Relaxed structures: Fm-3m NaF(100) on Fm-3m Mg2Sn(111)

9 cells of NaF(100) on 5 of Mg2Sn(111), with [001] along [10-1]; the film is strained by +4.8% and +0.8% in the plane and −0.8% along its normal. The learned potential PET-MAD placed the film on the substrate, for up to three pairs of terminations. DFT then relaxed up to 6 Å on each side of the interface, with the rest of the substrate held and the rest of the film rigid, and the same atoms of each slab alone.

The interface (72 F, 60 Mg, 72 Na and 30 Sn atoms), relaxed in r2SCAN+rVV10:
234
Lattice="4.7641 0 0 -2.382 20.6291 0 0 0 53.76" pbc="T T F"
Mg 0.002 -0.001 7.069
Mg 2.384 4.125 7.069
Mg 0.002 8.251 7.069
Mg 2.384 12.377 7.069
Mg 0.002 16.503 7.069
Sn 2.382 1.374 7.719
Sn 0 5.5 7.719
Sn 2.382 9.625 7.719
Sn 0 13.751 7.719
Sn 2.382 17.877 7.719
Mg 0.003 2.749 8.807
Mg 2.385 6.875 8.807
Mg 0.003 11 8.807
Mg 2.385 15.126 8.807
Mg 0.003 19.252 8.807
Mg 2.385 1.374 10.691
Mg 0.003 5.5 10.691
Mg 2.385 9.626 10.691
Mg 0.003 13.751 10.691
Mg 2.385 17.877 10.691
Sn 0 2.751 11.697
Sn 2.382 6.876 11.697
Sn 0 11.002 11.697
Sn 2.382 15.128 11.697
Sn 0 19.254 11.697
Mg 0 0 12.669
Mg 2.382 4.126 12.669
Mg 0 8.252 12.669
Mg 2.382 12.377 12.669
Mg 0 16.503 12.669
Mg 0 2.751 14.614
Mg 2.382 6.876 14.614
Mg 0 11.002 14.614
Mg 2.382 15.128 14.614
Mg 0 19.254 14.614
Sn 0 0 15.587
Sn 2.382 4.126 15.587
Sn 0 8.252 15.587
Sn 2.382 12.377 15.587
Sn 0 16.503 15.587
Mg 2.382 1.375 16.559
Mg 0 5.501 16.559
Mg 2.382 9.627 16.559
Mg 0 13.753 16.559
Mg 2.382 17.878 16.559
Mg 0 0 18.504
Mg 2.382 4.126 18.504
Mg 0 8.252 18.504
Mg 2.382 12.377 18.504
Mg 0 16.503 18.504
Sn 2.382 1.375 19.477
Sn 0 5.501 19.477
Sn 2.382 9.627 19.477
Sn 0 13.753 19.477
Sn 2.382 17.878 19.477
Mg 0 2.751 20.449
Mg 2.382 6.876 20.449
Mg 0 11.002 20.449
Mg 2.382 15.128 20.449
Mg 0 19.254 20.449
Mg 2.382 1.375 22.394
Mg 0 5.501 22.394
Mg 2.382 9.627 22.394
Mg 0 13.753 22.394
Mg 2.382 17.878 22.394
Sn 0 2.751 23.366
Sn 2.382 6.876 23.366
Sn 0 11.002 23.366
Sn 2.382 15.128 23.366
Sn 0 19.254 23.366
Mg 2.382 4.12 24.318
Mg 0 16.519 24.308
Mg 0 8.242 24.385
Mg 2.382 12.391 24.365
Mg 2.382 20.59 24.467
Mg 2.382 6.798 26.232
Mg 2.381 15.097 26.213
Mg -0.001 2.674 26.291
Mg -0.001 11.111 26.283
Mg -0.001 19.282 26.401
Sn 2.381 4.146 27.228
Sn -0.001 16.475 27.191
Sn 0 8.173 27.369
Sn 2.381 12.418 27.401
Mg 2.382 9.611 27.577
Sn 2.381 20.564 27.576
Mg 2.381 1.535 28.225
Mg -0.001 5.357 28.202
Mg -0.001 13.854 28.208
Mg 2.381 17.555 28.248
F 2.38 2.222 30.181
F -0.003 5.053 30.222
F -0.003 14.015 30.248
F 2.38 16.822 30.17
Na -0.003 2.476 30.38
Na -0.003 16.541 30.446
Na 2.379 5.064 30.466
Na 2.379 13.88 30.493
Na -0.004 11.647 30.647
Na -0.004 7.397 30.672
Na 2.379 0.159 30.889
F 2.378 7.235 30.861
Na 2.377 9.49 30.873
F 2.378 11.732 30.928
Na 2.379 18.915 30.884
F -0.005 9.529 30.975
F -0.003 18.659 30.966
F -0.003 0.411 31.067
F 2.378 4.854 32.847
F 2.378 14.162 32.848
Na 2.378 2.601 32.947
F -0.004 2.702 32.923
Na -0.004 4.941 32.921
Na -0.004 14.078 32.927
F -0.004 16.332 32.898
Na 2.378 16.415 32.945
F -0.005 7.17 33.038
Na 2.378 7.207 33.033
F 2.378 0.351 33.136
Na -0.005 9.513 33.114
F 2.377 9.493 33.146
Na 2.378 11.785 33.067
F -0.005 11.854 33.051
Na -0.004 18.653 33.114
F 2.378 18.66 33.12
Na -0.004 0.382 33.167
Na 2.377 4.914 35.245
Na 2.377 14.098 35.248
Na 2.377 0.344 35.343
F 2.377 2.639 35.269
Na -0.005 2.656 35.267
F -0.005 4.916 35.26
Na -0.005 7.207 35.293
F 2.377 7.182 35.312
Na 2.377 9.499 35.337
Na -0.005 11.806 35.3
F 2.377 11.826 35.322
F -0.005 14.104 35.258
Na -0.005 16.366 35.262
F 2.377 16.372 35.264
F -0.005 18.654 35.341
Na 2.377 18.668 35.335
F -0.004 0.356 35.363
F -0.005 9.507 35.35
Na -0.005 0.338 37.571
F 2.377 0.338 37.571
F -0.005 2.63 37.571
Na 2.377 2.63 37.571
Na -0.005 4.922 37.571
F 2.377 4.922 37.571
F -0.005 7.214 37.571
Na 2.377 7.214 37.571
Na -0.005 9.506 37.571
F 2.377 9.506 37.571
F -0.005 11.798 37.571
Na 2.377 11.798 37.571
Na -0.005 14.09 37.571
F 2.377 14.09 37.571
F -0.005 16.383 37.571
Na 2.377 16.383 37.571
Na -0.005 18.675 37.571
F 2.377 18.675 37.571
F -0.005 0.338 39.827
Na 2.377 0.338 39.827
Na -0.005 2.63 39.827
F 2.377 2.63 39.827
F -0.005 4.922 39.827
Na 2.377 4.922 39.827
Na -0.005 7.214 39.827
F 2.377 7.214 39.827
F -0.005 9.506 39.827
Na 2.377 9.506 39.827
Na -0.005 11.798 39.827
F 2.377 11.798 39.827
F -0.005 14.09 39.827
Na 2.377 14.09 39.827
Na -0.005 16.383 39.827
F 2.377 16.383 39.827
F -0.005 18.675 39.827
Na 2.377 18.675 39.827
Na -0.005 0.338 42.082
F 2.377 0.338 42.082
F -0.005 2.63 42.082
Na 2.377 2.63 42.082
Na -0.005 4.922 42.082
F 2.377 4.922 42.082
F -0.005 7.214 42.082
Na 2.377 7.214 42.082
Na -0.005 9.506 42.082
F 2.377 9.506 42.082
F -0.005 11.798 42.082
Na 2.377 11.798 42.082
Na -0.005 14.09 42.082
F 2.377 14.09 42.082
F -0.005 16.383 42.082
Na 2.377 16.383 42.082
Na -0.005 18.675 42.082
F 2.377 18.675 42.082
F -0.001 0.342 44.352
Na 2.385 0.341 44.355
Na 0.003 2.633 44.355
F 2.381 2.634 44.352
F -0.001 4.926 44.352
Na 2.385 4.925 44.355
Na 0.003 7.217 44.355
F 2.381 7.218 44.352
F -0.001 9.51 44.352
Na 2.385 9.509 44.355
Na 0.003 11.802 44.355
F 2.381 11.802 44.352
F -0.001 14.094 44.352
Na 2.385 14.094 44.355
Na 0.003 16.386 44.355
F 2.381 16.386 44.352
F -0.001 18.678 44.352
Na 2.385 18.678 44.355
Na -0.005 0.336 46.611
F 2.377 0.337 46.642
F -0.005 2.629 46.642
Na 2.377 2.629 46.611
Na -0.005 4.921 46.611
F 2.377 4.922 46.642
F -0.005 7.214 46.642
Na 2.377 7.213 46.611
Na -0.005 9.505 46.611
F 2.377 9.506 46.642
F -0.005 11.798 46.642
Na 2.377 11.797 46.611
Na -0.005 14.089 46.611
F 2.377 14.09 46.642
F -0.005 16.382 46.642
Na 2.377 16.381 46.611
Na -0.005 18.673 46.611
F 2.377 18.674 46.642

The strained slab of Fm-3m NaF(100) alone (72 F and 72 Na atoms), relaxed in r2SCAN+rVV10:
144
Lattice="4.7641 0 0 -2.382 20.6291 0 0 0 30.24" pbc="T T F"
F -0.008 0.332 7.174
Na 2.374 0.33 7.205
Na -0.009 2.628 7.2
F 2.374 2.627 7.17
F -0.008 4.919 7.173
Na 2.374 4.918 7.202
Na -0.009 7.21 7.202
F 2.374 7.21 7.171
F -0.008 9.503 7.172
Na 2.373 9.502 7.202
Na -0.008 11.794 7.201
F 2.374 11.794 7.171
F -0.008 14.087 7.171
Na 2.373 14.087 7.203
Na -0.009 16.378 7.201
F 2.374 16.38 7.168
F -0.008 18.673 7.173
Na 2.373 18.674 7.205
Na -0.009 0.336 9.461
F 2.374 0.335 9.464
F -0.008 2.629 9.461
Na 2.373 2.628 9.456
Na -0.008 4.919 9.458
F 2.374 4.92 9.462
F -0.008 7.211 9.463
Na 2.373 7.211 9.459
Na -0.009 9.503 9.46
F 2.374 9.504 9.464
F -0.008 11.796 9.463
Na 2.374 11.795 9.459
Na -0.008 14.088 9.458
F 2.374 14.088 9.463
F -0.008 16.379 9.462
Na 2.374 16.378 9.457
Na -0.008 18.671 9.46
F 2.374 18.672 9.464
F -0.007 0.337 11.732
Na 2.375 0.336 11.733
Na -0.008 2.629 11.731
F 2.375 2.629 11.732
F -0.007 4.921 11.732
Na 2.374 4.92 11.732
Na -0.008 7.212 11.732
F 2.375 7.213 11.732
F -0.007 9.505 11.732
Na 2.374 9.504 11.732
Na -0.008 11.796 11.732
F 2.375 11.797 11.732
F -0.007 14.089 11.732
Na 2.374 14.089 11.732
Na -0.007 16.38 11.731
F 2.375 16.381 11.732
F -0.007 18.673 11.732
Na 2.375 18.673 11.733
Na -0.006 0.337 14.001
F 2.376 0.337 14.001
F -0.006 2.629 14.001
Na 2.376 2.629 14.001
Na -0.006 4.921 14.001
F 2.376 4.921 14.001
F -0.006 7.213 14.001
Na 2.376 7.213 14.001
Na -0.006 9.505 14.001
F 2.376 9.505 14.001
F -0.006 11.797 14.001
Na 2.376 11.797 14.001
Na -0.006 14.089 14.001
F 2.376 14.089 14.001
F -0.006 16.381 14.001
Na 2.376 16.381 14.001
Na -0.006 18.674 14.001
F 2.376 18.674 14.001
F -0.006 0.337 16.257
Na 2.376 0.337 16.257
Na -0.006 2.629 16.257
F 2.376 2.629 16.257
F -0.006 4.921 16.257
Na 2.376 4.921 16.257
Na -0.006 7.213 16.257
F 2.376 7.213 16.257
F -0.006 9.505 16.257
Na 2.376 9.505 16.257
Na -0.006 11.797 16.257
F 2.376 11.797 16.257
F -0.006 14.089 16.257
Na 2.376 14.089 16.257
Na -0.006 16.381 16.257
F 2.376 16.381 16.257
F -0.006 18.674 16.257
Na 2.376 18.674 16.257
Na -0.006 0.337 18.512
F 2.376 0.337 18.512
F -0.006 2.629 18.512
Na 2.376 2.629 18.512
Na -0.006 4.921 18.512
F 2.376 4.921 18.512
F -0.006 7.213 18.512
Na 2.376 7.213 18.512
Na -0.006 9.505 18.512
F 2.376 9.505 18.512
F -0.006 11.797 18.512
Na 2.376 11.797 18.512
Na -0.006 14.089 18.512
F 2.376 14.089 18.512
F -0.006 16.381 18.512
Na 2.376 16.381 18.512
Na -0.006 18.674 18.512
F 2.376 18.674 18.512
F -0.003 0.34 20.782
Na 2.383 0.34 20.785
Na 0.001 2.632 20.785
F 2.379 2.632 20.782
F -0.003 4.925 20.782
Na 2.383 4.924 20.785
Na 0.001 7.216 20.785
F 2.379 7.217 20.782
F -0.003 9.509 20.782
Na 2.383 9.508 20.785
Na 0.001 11.8 20.785
F 2.379 11.801 20.782
F -0.003 14.093 20.782
Na 2.383 14.093 20.785
Na 0.001 16.385 20.785
F 2.379 16.385 20.782
F -0.003 18.677 20.782
Na 2.383 18.677 20.785
Na -0.007 0.335 23.041
Na 2.375 2.628 23.041
Na -0.007 4.92 23.041
Na 2.375 7.212 23.041
Na -0.007 9.504 23.041
Na 2.375 11.796 23.041
Na -0.007 14.088 23.041
Na 2.375 16.38 23.041
Na -0.007 18.672 23.041
F 2.376 0.336 23.072
F -0.006 2.628 23.072
F 2.376 4.92 23.072
F -0.006 7.213 23.072
F 2.376 9.505 23.072
F -0.006 11.797 23.072
F 2.376 14.089 23.072
F -0.006 16.381 23.072
F 2.376 18.673 23.072
